Relaxed structures from a DFT study of Si on Ir's site at the 1/2⟨110⟩ edge dislocation in Ir (Fm-3m)

They can include metastable forms and reference structures, such as a clean host or a free molecule. Learned potentials proposed many of the starting structures, and made any amorphous part.

The defect in the dipole's cell (Ir743Si), relaxed in PBEsol with the first 502 atoms held:
744
Lattice="42.242 0 0 0.0701 26.5451 2.3458 0 0 9.383" pbc="T T T"
Ir 19.674 1.133 0.743
Ir 16.853 1.278 0.72
Ir 14.026 1.4 0.69
Ir 28.224 7.383 0.734
Ir 30.926 7.353 0.733
Ir 33.63 7.372 0.733
Ir 36.332 7.435 0.734
Ir 25.526 7.457 0.736
Ir 39.026 7.532 0.736
Ir 22.84 7.565 0.741
Ir 41.702 7.654 0.747
Ir 30.897 0.72 0.81
Ir 33.708 0.748 0.805
Ir 28.086 0.762 0.802
Ir 36.507 0.834 0.788
Ir 25.286 0.861 0.784
Ir 22.484 0.992 0.763
Ir 39.303 0.955 0.769
Ir 42.103 1.085 0.75
Ir 20.177 7.7 0.76
Ir 2.107 7.796 0.775
Ir 17.555 7.863 0.803
Ir 4.707 7.96 0.83
Ir 7.276 8.044 0.896
Ir 9.841 8.022 0.949
Ir 12.414 8.031 0.931
Ir 14.977 8.009 0.867
Ir 6.8 3.602 1.431
Ir 9.733 3.622 1.377
Ir 12.665 3.618 1.392
Ir 26.747 3.003 1.547
Ir 23.969 3.109 1.533
Ir 37.836 3.08 1.538
Ir 21.181 3.238 1.515
Ir 40.616 3.198 1.523
Ir 1.162 3.329 1.503
Ir 18.383 3.382 1.49
Ir 3.962 3.468 1.474
Ir 15.565 3.534 1.456
Ir 26.924 9.634 1.507
Ir 29.598 9.582 1.502
Ir 32.273 9.576 1.502
Ir 34.949 9.616 1.505
Ir 24.257 9.728 1.515
Ir 37.622 9.698 1.511
Ir 40.283 9.813 1.522
Ir 0.686 9.95 1.541
Ir 21.604 9.854 1.529
Ir 32.251 16.246 1.454
Ir 27.051 16.293 1.478
Ir 29.657 16.252 1.456
Ir 34.857 16.272 1.474
Ir 24.436 16.409 1.514
Ir 37.472 16.372 1.509
Ir 21.813 16.566 1.547
Ir 29.52 2.937 1.554
Ir 32.292 2.931 1.555
Ir 35.063 2.984 1.55
Ir 18.97 10.005 1.554
Ir 13.737 10.248 1.623
Ir 16.351 10.158 1.589
Ir 19.172 16.71 1.567
Ir 8.284 5.759 2.011
Ir 11.192 5.761 1.983
Ir 14.15 5.728 2.069
Ir 30.959 18.503 2.138
Ir 17.116 5.632 2.23
Ir 5.264 5.703 2.182
Ir 25.824 18.547 2.247
Ir 28.391 18.484 2.179
Ir 33.528 18.474 2.174
Ir 36.094 18.517 2.24
Ir 30.916 5.138 2.314
Ir 25.435 5.249 2.306
Ir 28.178 5.171 2.312
Ir 33.652 5.159 2.313
Ir 36.393 5.227 2.308
Ir 39.138 5.327 2.3
Ir 22.684 5.359 2.296
Ir 41.892 5.447 2.288
Ir 19.923 5.49 2.277
Ir 2.424 5.579 2.26
Ir 28.289 11.823 2.272
Ir 30.942 11.795 2.265
Ir 33.597 11.81 2.27
Ir 25.635 11.898 2.285
Ir 36.253 11.873 2.282
Ir 22.99 12.017 2.301
Ir 38.904 11.98 2.296
Ir 20.355 12.164 2.323
Ir 23.235 18.714 2.306
Ir 20.597 18.867 2.339
Ir 21.048 25.434 2.341
Ir 18.241 25.573 2.321
Ir 17.726 12.317 2.352
Ir 29.523 25.076 2.418
Ir 32.396 25.071 2.42
Ir 35.229 25.132 2.395
Ir 26.69 25.154 2.39
Ir 23.864 25.29 2.364
Ir 38.052 25.254 2.368
Ir 29.635 14.025 3.025
Ir 32.262 14.019 3.023
Ir 27.004 14.073 3.048
Ir 34.894 14.053 3.044
Ir 26.686 0.806 3.139
Ir 35.109 0.785 3.143
Ir 23.885 0.924 3.119
Ir 37.904 0.892 3.124
Ir 40.702 1.019 3.105
Ir 21.08 1.062 3.099
Ir 18.266 1.205 3.077
Ir 15.44 1.345 3.052
Ir 26.874 7.415 3.08
Ir 29.575 7.362 3.079
Ir 32.278 7.357 3.079
Ir 34.981 7.399 3.079
Ir 24.181 7.507 3.083
Ir 37.68 7.48 3.08
Ir 21.505 7.63 3.094
Ir 40.367 7.59 3.086
Ir 0.788 7.722 3.104
Ir 18.86 7.777 3.123
Ir 3.413 7.877 3.145
Ir 37.529 14.145 3.074
Ir 24.372 14.179 3.08
Ir 21.742 14.33 3.109
Ir 19.109 14.479 3.132
Ir 19.435 21.139 3.143
Ir 29.49 0.733 3.153
Ir 32.305 0.725 3.155
Ir 16.264 7.949 3.179
Ir 5.994 8.019 3.209
Ir 13.695 8.034 3.247
Ir 36.879 20.834 3.233
Ir 25.017 20.865 3.222
Ir 22.2 21.005 3.166
Ir 8.557 8.041 3.273
Ir 11.129 8.018 3.297
Ir 28.017 20.781 3.396
Ir 33.872 20.767 3.407
Ir 30.95 20.757 3.455
Ir 8.262 3.624 3.741
Ir 11.193 3.619 3.722
Ir 19.783 3.308 3.849
Ir 2.56 3.398 3.836
Ir 5.374 3.54 3.803
Ir 16.979 3.456 3.82
Ir 14.134 3.597 3.773
Ir 28.261 9.602 3.85
Ir 30.936 9.573 3.847
Ir 33.611 9.59 3.849
Ir 30.954 16.247 3.798
Ir 25.744 16.341 3.842
Ir 28.356 16.264 3.81
Ir 33.552 16.252 3.807
Ir 36.164 16.313 3.837
Ir 30.906 2.926 3.9
Ir 28.134 2.964 3.897
Ir 33.677 2.951 3.899
Ir 36.449 3.028 3.89
Ir 25.36 3.052 3.886
Ir 39.225 3.137 3.877
Ir 22.576 3.172 3.871
Ir 42.009 3.262 3.859
Ir 25.59 9.676 3.856
Ir 36.286 9.652 3.853
Ir 22.928 9.787 3.867
Ir 38.954 9.752 3.861
Ir 20.285 9.927 3.886
Ir 41.608 9.879 3.876
Ir 17.659 10.085 3.916
Ir 38.783 16.446 3.872
Ir 23.126 16.487 3.878
Ir 20.495 16.641 3.904
Ir 17.845 16.773 3.92
Ir 20.944 23.258 3.926
Ir 18.154 23.39 3.906
Ir 15.043 10.213 3.953
Ir 35.338 22.936 3.996
Ir 26.57 22.961 3.989
Ir 23.743 23.113 3.952
Ir 38.165 23.075 3.957
Ir 29.488 22.9 4.053
Ir 32.415 22.896 4.056
Ir 9.744 5.763 4.33
Ir 6.777 5.737 4.43
Ir 12.648 5.752 4.35
Ir 15.676 5.691 4.517
Ir 29.673 18.494 4.498
Ir 32.246 18.492 4.493
Ir 24.061 5.301 4.647
Ir 37.765 5.274 4.65
Ir 21.305 5.423 4.634
Ir 40.514 5.385 4.641
Ir 1.031 5.513 4.623
Ir 3.833 5.646 4.58
Ir 18.526 5.561 4.604
Ir 29.616 11.803 4.613
Ir 32.269 11.797 4.612
Ir 34.925 11.836 4.621
Ir 26.962 11.855 4.624
Ir 37.58 11.921 4.634
Ir 24.311 11.953 4.638
Ir 27.109 18.498 4.558
Ir 34.81 18.48 4.551
Ir 24.535 18.626 4.624
Ir 37.382 18.587 4.618
Ir 29.547 5.148 4.66
Ir 32.284 5.142 4.66
Ir 26.807 5.205 4.655
Ir 35.022 5.188 4.657
Ir 40.225 12.045 4.651
Ir 21.671 12.089 4.657
Ir 19.04 12.241 4.683
Ir 16.41 12.382 4.713
Ir 21.922 18.794 4.672
Ir 19.265 18.933 4.693
Ir 25.277 25.217 4.721
Ir 36.641 25.188 4.726
Ir 39.46 25.323 4.703
Ir 22.454 25.363 4.698
Ir 19.644 25.504 4.677
Ir 16.84 25.638 4.656
Ir 28.104 25.104 4.752
Ir 30.959 25.069 4.769
Ir 33.817 25.09 4.755
Ir 19.675 1.132 5.434
Ir 42.103 1.085 5.442
Ir 16.853 1.279 5.411
Ir 14.027 1.4 5.381
Ir 28.224 7.383 5.425
Ir 30.926 7.353 5.424
Ir 33.63 7.372 5.425
Ir 36.332 7.435 5.425
Ir 25.526 7.457 5.427
Ir 39.026 7.532 5.428
Ir 22.84 7.565 5.433
Ir 41.702 7.653 5.439
Ir 28.32 14.043 5.38
Ir 30.949 14.017 5.367
Ir 33.577 14.03 5.377
Ir 25.687 14.118 5.41
Ir 36.212 14.091 5.404
Ir 38.845 14.211 5.434
Ir 23.057 14.252 5.441
Ir 30.897 0.719 5.501
Ir 33.708 0.748 5.496
Ir 28.086 0.762 5.494
Ir 36.507 0.834 5.479
Ir 25.286 0.861 5.475
Ir 22.484 0.992 5.455
Ir 39.303 0.955 5.46
Ir 20.177 7.7 5.451
Ir 2.107 7.796 5.467
Ir 17.555 7.863 5.494
Ir 4.706 7.96 5.521
Ir 20.427 14.406 5.467
Ir 17.789 14.546 5.487
Ir 23.603 20.935 5.532
Ir 38.296 20.897 5.538
Ir 20.814 21.075 5.497
Ir 18.057 21.2 5.483
Ir 7.276 8.044 5.588
Ir 9.841 8.022 5.641
Ir 12.414 8.031 5.622
Ir 14.977 8.009 5.559
Ir 26.485 20.814 5.643
Ir 35.393 20.793 5.664
Ir 29.5 20.763 5.789
Ir 32.4 20.757 5.793
Ir 15.564 3.534 6.148
Ir 6.8 3.602 6.122
Ir 9.733 3.622 6.068
Ir 12.665 3.618 6.084
Ir 32.252 16.246 6.146
Ir 29.657 16.252 6.147
Ir 29.52 2.937 6.245
Ir 32.292 2.931 6.246
Ir 26.747 3.003 6.238
Ir 35.063 2.984 6.241
Ir 23.969 3.109 6.225
Ir 37.836 3.08 6.229
Ir 21.181 3.238 6.207
Ir 40.616 3.198 6.214
Ir 1.162 3.329 6.194
Ir 18.384 3.381 6.181
Ir 3.962 3.468 6.166
Ir 26.924 9.634 6.198
Ir 29.598 9.582 6.194
Ir 32.273 9.576 6.193
Ir 34.949 9.616 6.197
Ir 24.257 9.728 6.206
Ir 37.622 9.698 6.203
Ir 40.283 9.813 6.213
Ir 0.686 9.95 6.232
Ir 21.604 9.854 6.221
Ir 18.97 10.005 6.245
Ir 27.051 16.293 6.17
Ir 34.857 16.272 6.165
Ir 24.436 16.409 6.206
Ir 37.472 16.372 6.201
Ir 21.813 16.566 6.238
Ir 13.737 10.248 6.314
Ir 16.351 10.158 6.28
Ir 19.172 16.71 6.259
Ir 25.15 23.037 6.315
Ir 36.757 23.004 6.319
Ir 22.343 23.187 6.283
Ir 19.548 23.326 6.261
Ir 28.011 22.911 6.367
Ir 30.954 22.9 6.408
Ir 33.889 22.899 6.375
Ir 8.284 5.759 6.702
Ir 11.192 5.761 6.675
Ir 14.15 5.728 6.76
Ir 30.959 18.503 6.829
Ir 17.116 5.632 6.922
Ir 5.264 5.703 6.873
Ir 25.824 18.547 6.938
Ir 28.391 18.484 6.871
Ir 33.528 18.475 6.865
Ir 36.094 18.518 6.931
Ir 30.916 5.138 7.006
Ir 25.435 5.249 6.998
Ir 28.178 5.17 7.004
Ir 33.652 5.159 7.005
Ir 36.393 5.227 7
Ir 39.138 5.327 6.992
Ir 22.684 5.359 6.987
Ir 41.892 5.447 6.98
Ir 19.923 5.49 6.968
Ir 2.424 5.579 6.952
Ir 28.289 11.823 6.963
Ir 30.942 11.795 6.957
Ir 33.597 11.81 6.962
Ir 25.635 11.898 6.976
Ir 36.253 11.873 6.973
Ir 22.99 12.017 6.993
Ir 38.904 11.98 6.988
Ir 20.355 12.164 7.015
Ir 17.726 12.317 7.043
Ir 23.235 18.714 6.997
Ir 20.597 18.867 7.031
Ir 21.048 25.434 7.033
Ir 18.241 25.573 7.013
Ir 29.523 25.076 7.109
Ir 32.396 25.071 7.111
Ir 35.229 25.132 7.087
Ir 26.691 25.154 7.082
Ir 23.864 25.29 7.055
Ir 38.052 25.254 7.06
Ir 15.44 1.345 7.743
Ir 29.635 14.025 7.717
Ir 32.262 14.019 7.715
Ir 27.004 14.073 7.74
Ir 34.894 14.053 7.735
Ir 29.49 0.733 7.845
Ir 32.305 0.726 7.846
Ir 26.686 0.806 7.831
Ir 35.109 0.785 7.834
Ir 23.885 0.924 7.811
Ir 37.904 0.892 7.816
Ir 40.702 1.019 7.797
Ir 21.08 1.062 7.791
Ir 18.266 1.205 7.769
Ir 26.874 7.415 7.772
Ir 29.575 7.362 7.77
Ir 32.278 7.357 7.77
Ir 34.981 7.399 7.771
Ir 24.181 7.507 7.775
Ir 37.68 7.48 7.772
Ir 21.505 7.63 7.786
Ir 40.367 7.59 7.777
Ir 0.788 7.722 7.796
Ir 18.86 7.777 7.815
Ir 3.413 7.877 7.837
Ir 37.529 14.145 7.766
Ir 24.372 14.179 7.771
Ir 21.742 14.33 7.801
Ir 19.109 14.479 7.824
Ir 19.435 21.139 7.835
Ir 16.264 7.949 7.87
Ir 5.994 8.019 7.9
Ir 13.695 8.034 7.938
Ir 36.879 20.834 7.925
Ir 25.017 20.865 7.913
Ir 22.2 21.005 7.857
Ir 8.558 8.041 7.964
Ir 11.129 8.018 7.988
Ir 28.017 20.781 8.088
Ir 30.95 20.757 8.147
Ir 33.872 20.767 8.099
Ir 8.262 3.625 8.433
Ir 11.194 3.619 8.413
Ir 19.783 3.308 8.541
Ir 2.56 3.398 8.527
Ir 5.374 3.54 8.494
Ir 16.979 3.456 8.511
Ir 14.134 3.597 8.465
Ir 28.261 9.602 8.542
Ir 30.935 9.573 8.539
Ir 33.611 9.59 8.54
Ir 25.59 9.676 8.547
Ir 36.286 9.652 8.545
Ir 30.954 16.247 8.49
Ir 25.744 16.341 8.533
Ir 28.356 16.264 8.501
Ir 33.552 16.252 8.499
Ir 36.164 16.312 8.528
Ir 30.906 2.926 8.592
Ir 28.134 2.964 8.589
Ir 33.677 2.951 8.591
Ir 36.449 3.028 8.582
Ir 25.359 3.052 8.578
Ir 39.225 3.137 8.568
Ir 22.576 3.172 8.562
Ir 42.009 3.262 8.551
Ir 22.928 9.787 8.558
Ir 38.954 9.752 8.553
Ir 20.285 9.927 8.577
Ir 41.608 9.879 8.567
Ir 17.659 10.085 8.608
Ir 15.043 10.213 8.644
Ir 38.783 16.446 8.564
Ir 23.126 16.487 8.569
Ir 20.495 16.641 8.596
Ir 17.845 16.773 8.612
Ir 23.743 23.113 8.644
Ir 38.165 23.075 8.649
Ir 20.944 23.258 8.617
Ir 18.154 23.39 8.598
Ir 29.487 22.9 8.744
Ir 32.415 22.896 8.747
Ir 35.338 22.936 8.687
Ir 26.57 22.961 8.68
Ir 9.744 5.764 9.022
Ir 12.648 5.752 9.041
Ir 6.776 5.737 9.122
Ir 15.676 5.691 9.209
Ir 27.109 18.498 9.25
Ir 29.673 18.494 9.189
Ir 32.246 18.492 9.185
Ir 34.81 18.48 9.243
Ir 26.807 5.205 9.347
Ir 35.022 5.188 9.348
Ir 24.061 5.301 9.339
Ir 37.765 5.274 9.342
Ir 21.305 5.423 9.326
Ir 40.515 5.385 9.332
Ir 1.031 5.513 9.315
Ir 3.833 5.646 9.271
Ir 18.526 5.561 9.295
Ir 29.616 11.803 9.304
Ir 32.269 11.797 9.303
Ir 34.925 11.836 9.313
Ir 26.962 11.855 9.315
Ir 37.58 11.921 9.326
Ir 24.311 11.953 9.33
Ir 40.225 12.045 9.342
Ir 21.671 12.089 9.349
Ir 24.535 18.626 9.316
Ir 37.382 18.586 9.31
Ir 16.84 25.638 9.348
Ir 29.547 5.148 9.351
Ir 32.284 5.142 9.352
Ir 19.04 12.241 9.374
Ir 16.41 12.382 9.404
Ir 21.922 18.794 9.363
Ir 19.265 18.933 9.385
Ir 28.104 25.105 9.444
Ir 33.817 25.09 9.447
Ir 25.277 25.217 9.413
Ir 36.641 25.188 9.417
Ir 39.46 25.323 9.395
Ir 22.454 25.363 9.389
Ir 19.644 25.504 9.369
Ir 30.959 25.069 9.461
Ir 28.32 14.043 10.071
Ir 30.949 14.017 10.059
Ir 33.577 14.03 10.068
Ir 25.687 14.118 10.101
Ir 36.212 14.091 10.096
Ir 38.845 14.211 10.126
Ir 23.057 14.252 10.132
Ir 20.427 14.406 10.159
Ir 17.789 14.546 10.179
Ir 23.603 20.935 10.224
Ir 38.296 20.897 10.23
Ir 20.814 21.075 10.189
Ir 18.057 21.2 10.175
Ir 26.485 20.814 10.335
Ir 35.392 20.793 10.356
Ir 29.5 20.763 10.481
Ir 32.401 20.757 10.484
Ir 25.15 23.037 11.006
Ir 36.757 23.004 11.011
Ir 22.343 23.187 10.975
Ir 19.548 23.326 10.952
Ir 28.011 22.911 11.059
Ir 30.954 22.9 11.099
Ir 33.889 22.899 11.067
Ir 2.668 1.22 0.731
Ir 5.489 1.353 0.707
Ir 8.314 1.439 0.679
Ir 11.181 1.45 0.668
Ir 40.096 16.522 1.542
Ir 3.313 10.1 1.57
Ir 5.931 10.223 1.605
Ir 8.54 10.271 1.631
Ir 11.136 10.272 1.637
Ir 0.492 16.662 1.563
Ir 3.151 16.788 1.575
Ir 16.513 16.828 1.58
Ir 5.824 16.888 1.59
Ir 11.166 16.948 1.588
Ir 13.843 16.908 1.585
Ir 8.482 16.955 1.596
Ir 41.545 12.115 2.315
Ir 1.936 12.261 2.339
Ir 38.684 18.671 2.3
Ir 41.323 18.821 2.337
Ir 40.864 25.39 2.347
Ir 1.424 25.522 2.328
Ir 4.222 25.649 2.308
Ir 7.017 25.747 2.291
Ir 15.44 25.696 2.3
Ir 9.823 25.801 2.28
Ir 12.639 25.779 2.284
Ir 4.569 12.393 2.369
Ir 15.094 12.434 2.384
Ir 7.204 12.479 2.398
Ir 9.834 12.501 2.415
Ir 12.462 12.491 2.409
Ir 1.741 18.95 2.353
Ir 17.921 18.994 2.352
Ir 4.45 19.054 2.357
Si 7.13 19.144 2.356
Ir 15.224 19.092 2.356
Ir 9.812 19.168 2.358
Ir 12.533 19.152 2.357
Ir 6.9 1.402 3.039
Ir 12.607 1.433 3.022
Ir 9.743 1.45 3.015
Ir 1.267 1.149 3.085
Ir 4.077 1.288 3.065
Ir 40.161 14.284 3.102
Ir 0.555 14.43 3.125
Ir 3.198 14.564 3.142
Ir 16.465 14.605 3.149
Ir 0.226 21.095 3.147
Ir 2.984 21.21 3.137
Ir 5.739 21.29 3.12
Ir 13.938 21.341 3.126
Ir 16.681 21.254 3.132
Ir 8.456 21.359 3.118
Ir 11.197 21.379 3.124
Ir 5.85 14.66 3.158
Ir 8.502 14.717 3.167
Ir 11.155 14.727 3.169
Ir 13.811 14.689 3.163
Ir 39.701 20.964 3.17
Ir 2.001 10.024 3.9
Ir 4.623 10.17 3.933
Ir 41.414 16.594 3.9
Ir 1.821 16.732 3.916
Ir 4.487 16.841 3.925
Ir 7.155 16.923 3.926
Ir 9.826 16.95 3.933
Ir 12.503 16.937 3.932
Ir 15.179 16.873 3.929
Ir 40.963 23.214 3.931
Ir 1.506 23.342 3.911
Ir 4.284 23.46 3.897
Ir 7.059 23.547 3.882
Ir 15.374 23.502 3.892
Ir 9.834 23.598 3.882
Ir 12.604 23.576 3.883
Ir 7.237 10.257 3.966
Ir 9.84 10.274 3.982
Ir 12.435 10.265 3.978
Ir 5.621 25.705 4.646
Ir 14.041 25.745 4.637
Ir 8.417 25.782 4.63
Ir 11.226 25.792 4.625
Ir 0.62 12.188 4.672
Ir 3.253 12.333 4.698
Ir 5.886 12.441 4.729
Ir 13.777 12.469 4.744
Ir 39.992 18.75 4.668
Ir 0.402 18.889 4.695
Ir 3.088 19.009 4.707
Ir 16.581 19.047 4.701
Ir 5.788 19.097 4.688
Ir 13.885 19.127 4.705
Ir 8.468 19.155 4.684
Ir 11.176 19.168 4.709
Ir 42.265 25.457 4.683
Ir 2.83 25.58 4.662
Ir 8.521 12.494 4.754
Ir 11.147 12.503 4.759
Ir 2.668 1.22 5.422
Ir 5.49 1.353 5.398
Ir 8.314 1.44 5.369
Ir 11.181 1.449 5.361
Ir 41.478 14.358 5.46
Ir 1.874 14.499 5.481
Ir 4.524 14.62 5.496
Ir 7.176 14.69 5.514
Ir 9.829 14.728 5.516
Ir 12.485 14.713 5.513
Ir 15.139 14.652 5.502
Ir 41.089 21.03 5.501
Ir 1.607 21.155 5.484
Ir 4.353 21.263 5.473
Ir 7.095 21.339 5.468
Ir 15.31 21.301 5.474
Ir 9.832 21.381 5.464
Ir 12.566 21.366 5.467
Ir 40.096 16.521 6.233
Ir 16.764 23.45 6.245
Ir 5.672 23.505 6.231
Ir 13.988 23.544 6.232
Ir 8.445 23.576 6.222
Ir 11.216 23.592 6.23
Ir 3.313 10.1 6.261
Ir 5.931 10.223 6.297
Ir 8.54 10.271 6.323
Ir 11.136 10.273 6.329
Ir 0.493 16.665 6.255
Ir 3.151 16.789 6.267
Ir 16.514 16.827 6.271
Ir 5.821 16.885 6.28
Ir 8.491 16.94 6.283
Ir 11.167 16.947 6.279
Ir 13.843 16.909 6.277
Ir 39.565 23.145 6.288
Ir 0.115 23.279 6.266
Ir 2.897 23.402 6.251
Ir 41.545 12.115 7.006
Ir 1.937 12.261 7.031
Ir 38.68 18.672 6.992
Ir 41.312 18.822 7.029
Ir 1.736 18.95 7.044
Ir 17.926 18.994 7.044
Ir 4.424 19.056 7.048
Ir 7.128 19.131 7.049
Ir 15.235 19.092 7.048
Ir 9.836 19.167 7.049
Ir 12.538 19.152 7.049
Ir 40.864 25.39 7.039
Ir 1.424 25.522 7.02
Ir 4.221 25.648 7.002
Ir 7.018 25.742 6.987
Ir 15.44 25.696 6.992
Ir 9.824 25.799 6.973
Ir 12.638 25.779 6.976
Ir 4.568 12.395 7.059
Ir 15.094 12.434 7.075
Ir 7.203 12.483 7.085
Ir 9.835 12.503 7.105
Ir 12.462 12.491 7.1
Ir 6.901 1.406 7.728
Ir 12.611 1.436 7.714
Ir 9.741 1.452 7.707
Ir 1.264 1.152 7.778
Ir 4.078 1.289 7.757
Ir 40.161 14.284 7.793
Ir 0.554 14.43 7.817
Ir 3.196 14.563 7.833
Ir 16.466 14.605 7.84
Ir 0.227 21.094 7.838
Ir 2.982 21.211 7.829
Ir 5.727 21.303 7.816
Ir 13.937 21.339 7.817
Ir 16.682 21.254 7.824
Ir 8.461 21.364 7.811
Ir 11.197 21.379 7.816
Ir 5.848 14.664 7.854
Ir 8.505 14.718 7.865
Ir 11.159 14.726 7.86
Ir 13.813 14.688 7.854
Ir 39.701 20.964 7.862
Ir 2.003 10.027 8.592
Ir 4.623 10.17 8.625
Ir 41.413 16.594 8.591
Ir 1.82 16.73 8.611
Ir 4.482 16.838 8.622
Ir 7.155 16.919 8.627
Ir 9.831 16.947 8.63
Ir 12.505 16.934 8.627
Ir 15.179 16.873 8.62
Ir 40.963 23.214 8.622
Ir 1.508 23.342 8.603
Ir 4.29 23.456 8.589
Ir 15.374 23.501 8.583
Ir 7.059 23.553 8.572
Ir 9.826 23.591 8.574
Ir 12.601 23.575 8.575
Ir 7.237 10.26 8.655
Ir 9.84 10.274 8.675
Ir 12.434 10.269 8.67
Ir 5.618 25.705 9.338
Ir 14.04 25.745 9.328
Ir 8.42 25.783 9.321
Ir 11.231 25.797 9.319
Ir 0.62 12.188 9.364
Ir 3.255 12.339 9.392
Ir 5.888 12.442 9.42
Ir 8.519 12.493 9.445
Ir 13.777 12.469 9.436
Ir 39.992 18.75 9.359
Ir 0.402 18.889 9.382
Ir 3.089 19.004 9.388
Ir 16.581 19.047 9.392
Ir 5.788 19.097 9.414
Ir 13.886 19.127 9.392
Ir 8.469 19.154 9.411
Ir 11.176 19.163 9.389
Ir 42.266 25.457 9.375
Ir 2.824 25.585 9.357
Ir 11.145 12.509 9.454
Ir 41.478 14.357 10.151
Ir 1.872 14.498 10.172
Ir 4.518 14.61 10.187
Ir 7.177 14.696 10.204
Ir 9.832 14.722 10.208
Ir 12.486 14.713 10.205
Ir 15.14 14.652 10.193
Ir 41.09 21.03 10.192
Ir 1.608 21.153 10.18
Ir 4.358 21.259 10.172
Ir 7.096 21.335 10.167
Ir 15.309 21.301 10.165
Ir 9.827 21.378 10.162
Ir 12.565 21.363 10.163
Ir 2.901 23.401 10.942
Ir 16.763 23.45 10.936
Ir 5.677 23.507 10.929
Ir 13.987 23.543 10.924
Ir 8.441 23.578 10.92
Ir 11.212 23.59 10.921
Ir 39.566 23.145 10.98
Ir 0.116 23.279 10.957
